Relaxed structures from a DFT study of interstitial O at the ⟨100⟩ edge dislocation in Mo (Im-3m)

They can include metastable forms and reference structures, such as a clean host or a free molecule. Learned potentials proposed many of the starting structures, and made any amorphous part.

The defect in the perfect supercell (Mo252O), relaxed in PBEsol with the first 40 atoms held:
253
Lattice="21.9088 0 0 10.9544 19.9182 0 0 0 8.8525" pbc="T T T"
Mo 14.084 2.213 0
Mo 14.084 6.639 0
Mo 12.519 8.853 0
Mo 15.649 8.853 0
Mo 10.954 11.066 0
Mo 14.084 11.066 0
Mo 17.214 11.066 0
Mo 21.909 13.279 0
Mo 28.169 13.279 0
Mo 23.474 15.492 0
Mo 26.604 15.492 0
Mo 25.039 17.705 0
Mo 14.084 0 2.213
Mo 14.084 4.426 2.213
Mo 14.084 8.853 2.213
Mo 12.519 11.066 2.213
Mo 15.649 11.066 2.213
Mo 7.825 13.279 2.213
Mo 20.344 13.279 2.213
Mo 25.039 15.492 2.213
Mo 14.084 2.213 4.426
Mo 14.084 6.639 4.426
Mo 12.519 8.853 4.426
Mo 15.649 8.853 4.426
Mo 10.954 11.066 4.426
Mo 14.084 11.066 4.426
Mo 17.214 11.066 4.426
Mo 21.909 13.279 4.426
Mo 28.169 13.279 4.426
Mo 23.474 15.492 4.426
Mo 26.604 15.492 4.426
Mo 25.039 17.705 4.426
Mo 14.084 0 6.639
Mo 14.084 4.426 6.639
Mo 14.084 8.853 6.639
Mo 12.519 11.066 6.639
Mo 15.649 11.066 6.639
Mo 7.825 13.279 6.639
Mo 20.344 13.279 6.639
Mo 25.039 15.492 6.639
Mo 17.176 2.213 0.002
Mo 20.22 2.211 0.003
Mo 3.136 4.432 0.009
Mo 15.642 4.432 0.001
Mo 18.753 4.438 0.001
Mo 21.865 4.453 -0.001
Mo 4.688 6.638 0.001
Mo 10.962 6.648 -0.001
Mo 17.208 6.647 0.001
Mo 23.475 6.638 0.002
Mo 7.834 6.654 0
Mo 20.336 6.652 0.001
Mo 25.039 8.85 0
Mo 6.264 8.857 -0.001
Mo 18.777 8.855 0
Mo 21.905 8.855 0.001
Mo 7.823 11.067 0
Mo 20.346 11.067 0
Mo 23.474 11.065 0
Mo 26.602 11.065 -0.001
Mo 9.391 13.28 0
Mo 12.521 13.279 0.001
Mo 15.648 13.28 0
Mo 18.776 13.279 -0.001
Mo 25.038 13.277 -0.001
Mo 10.952 15.489 0.001
Mo 14.083 15.497 0.001
Mo 17.216 15.491 0
Mo 20.346 15.49 -0.001
Mo 29.731 15.49 0
Mo 12.529 17.713 0.001
Mo 15.644 17.713 0
Mo 18.788 17.691 -0.001
Mo 21.915 17.698 -0.001
Mo 28.16 17.697 0.001
Mo 31.288 17.689 0
Mo 14.08 19.914 0.006
Mo 26.596 19.913 0.001
Mo 29.705 19.906 0.001
O 3.132 2.291 0.103
Mo 1.539 -0.002 2.22
Mo 4.72 0.001 2.215
Mo 3.124 2.22 2.231
Mo 6.308 2.214 2.232
Mo 9.418 2.214 2.221
Mo 12.526 2.213 2.215
Mo 15.641 2.213 2.217
Mo 18.749 2.213 2.224
Mo 21.855 2.209 2.234
Mo 4.724 4.433 2.223
Mo 7.853 4.435 2.214
Mo 10.968 4.432 2.213
Mo 17.201 4.431 2.215
Mo 20.317 4.433 2.218
Mo 23.442 4.43 2.225
Mo 6.266 6.647 2.215
Mo 9.397 6.648 2.213
Mo 12.522 6.644 2.213
Mo 15.646 6.644 2.214
Mo 18.772 6.647 2.216
Mo 21.902 6.646 2.217
Mo 25.037 6.63 2.214
Mo 23.474 8.849 2.212
Mo 26.602 8.85 2.211
Mo 7.824 8.857 2.214
Mo 10.956 8.857 2.214
Mo 17.213 8.857 2.213
Mo 20.344 8.856 2.214
Mo 6.259 11.067 2.214
Mo 9.389 11.068 2.212
Mo 18.779 11.068 2.213
Mo 21.91 11.066 2.214
Mo 25.039 11.063 2.213
Mo 10.956 13.279 2.215
Mo 14.084 13.282 2.213
Mo 17.213 13.28 2.214
Mo 23.474 13.278 2.213
Mo 26.602 13.278 2.213
Mo 9.39 15.488 2.215
Mo 12.521 15.496 2.212
Mo 15.648 15.496 2.212
Mo 18.779 15.488 2.214
Mo 21.91 15.488 2.213
Mo 28.167 15.488 2.214
Mo 10.95 17.699 2.216
Mo 14.085 17.718 2.216
Mo 17.219 17.699 2.215
Mo 20.351 17.697 2.214
Mo 23.476 17.701 2.213
Mo 26.601 17.701 2.214
Mo 29.726 17.696 2.215
Mo 18.805 19.911 2.213
Mo 21.921 19.914 2.213
Mo 28.155 19.912 2.215
Mo 31.27 19.909 2.219
Mo 3.13 0.005 4.427
Mo 1.573 2.214 4.438
Mo 4.686 2.215 4.429
Mo 7.848 2.214 4.42
Mo 10.97 2.214 4.425
Mo 17.199 2.213 4.427
Mo 20.322 2.213 4.427
Mo 3.13 4.426 4.428
Mo 6.274 4.434 4.425
Mo 9.406 4.434 4.423
Mo 12.525 4.429 4.425
Mo 15.645 4.429 4.427
Mo 18.764 4.433 4.427
Mo 21.894 4.431 4.429
Mo 4.695 6.634 4.427
Mo 7.832 6.645 4.425
Mo 10.96 6.645 4.426
Mo 17.209 6.645 4.427
Mo 20.338 6.643 4.427
Mo 23.473 6.632 4.428
Mo 25.038 8.846 4.427
Mo 6.258 8.853 4.426
Mo 9.39 8.858 4.426
Mo 18.779 8.857 4.427
Mo 21.91 8.852 4.427
Mo 7.823 11.068 4.426
Mo 20.345 11.069 4.426
Mo 23.476 11.065 4.426
Mo 26.603 11.065 4.426
Mo 9.392 13.278 4.426
Mo 12.52 13.28 4.427
Mo 15.647 13.28 4.427
Mo 18.777 13.277 4.426
Mo 25.038 13.279 4.426
Mo 10.957 15.493 4.427
Mo 14.085 15.5 4.427
Mo 17.213 15.493 4.426
Mo 20.344 15.489 4.426
Mo 29.733 15.488 4.426
Mo 12.519 17.712 4.428
Mo 15.649 17.714 4.427
Mo 18.785 17.701 4.425
Mo 21.913 17.7 4.425
Mo 28.163 17.7 4.426
Mo 31.29 17.7 4.427
Mo 17.227 19.915 4.424
Mo 20.359 19.911 4.423
Mo 23.478 19.915 4.425
Mo 26.598 19.915 4.427
Mo 29.717 19.911 4.428
Mo 32.851 19.914 4.428
Mo 1.545 0.004 6.639
Mo 4.714 0.006 6.637
Mo 3.131 2.218 6.624
Mo 6.323 2.215 6.61
Mo 9.421 2.213 6.626
Mo 12.528 2.213 6.635
Mo 15.642 2.213 6.638
Mo 18.748 2.212 6.631
Mo 21.849 2.21 6.615
Mo 4.72 4.426 6.633
Mo 7.853 4.435 6.633
Mo 10.968 4.433 6.638
Mo 17.201 4.431 6.639
Mo 20.317 4.433 6.638
Mo 23.45 4.423 6.639
Mo 6.264 6.646 6.638
Mo 9.396 6.648 6.636
Mo 12.523 6.644 6.638
Mo 15.647 6.644 6.639
Mo 18.773 6.648 6.638
Mo 21.904 6.644 6.638
Mo 25.038 6.626 6.642
Mo 23.475 8.849 6.642
Mo 26.602 8.85 6.642
Mo 7.824 8.856 6.638
Mo 10.955 8.857 6.638
Mo 17.213 8.857 6.639
Mo 20.344 8.856 6.639
Mo 6.258 11.066 6.638
Mo 9.39 11.068 6.64
Mo 18.779 11.067 6.64
Mo 21.909 11.066 6.638
Mo 25.038 11.063 6.639
Mo 10.956 13.279 6.638
Mo 14.084 13.282 6.639
Mo 17.212 13.28 6.639
Mo 23.474 13.277 6.639
Mo 26.602 13.278 6.639
Mo 9.39 15.489 6.638
Mo 12.521 15.496 6.643
Mo 15.647 15.497 6.642
Mo 18.778 15.489 6.638
Mo 21.91 15.488 6.639
Mo 28.167 15.488 6.638
Mo 10.95 17.7 6.639
Mo 14.086 17.719 6.638
Mo 17.219 17.7 6.636
Mo 20.351 17.697 6.636
Mo 23.476 17.701 6.638
Mo 26.601 17.701 6.639
Mo 29.725 17.696 6.639
Mo 18.805 19.911 6.632
Mo 21.922 19.913 6.637
Mo 28.154 19.912 6.638
Mo 31.27 19.909 6.636
Mo 5.059 2.207 8.819
Mo 7.949 2.215 8.849
Mo 23.112 2.192 8.85
Mo 10.992 2.214 8.851
Mo 9.416 4.438 8.851
Mo 12.527 4.432 8.851
Mo 6.309 4.455 8.851
Mo 9.392 8.855 8.852
Mo 17.266 19.886 8.851
Mo 20.372 19.907 8.85
Mo 23.482 19.913 8.851
Mo 32.806 19.886 8.852
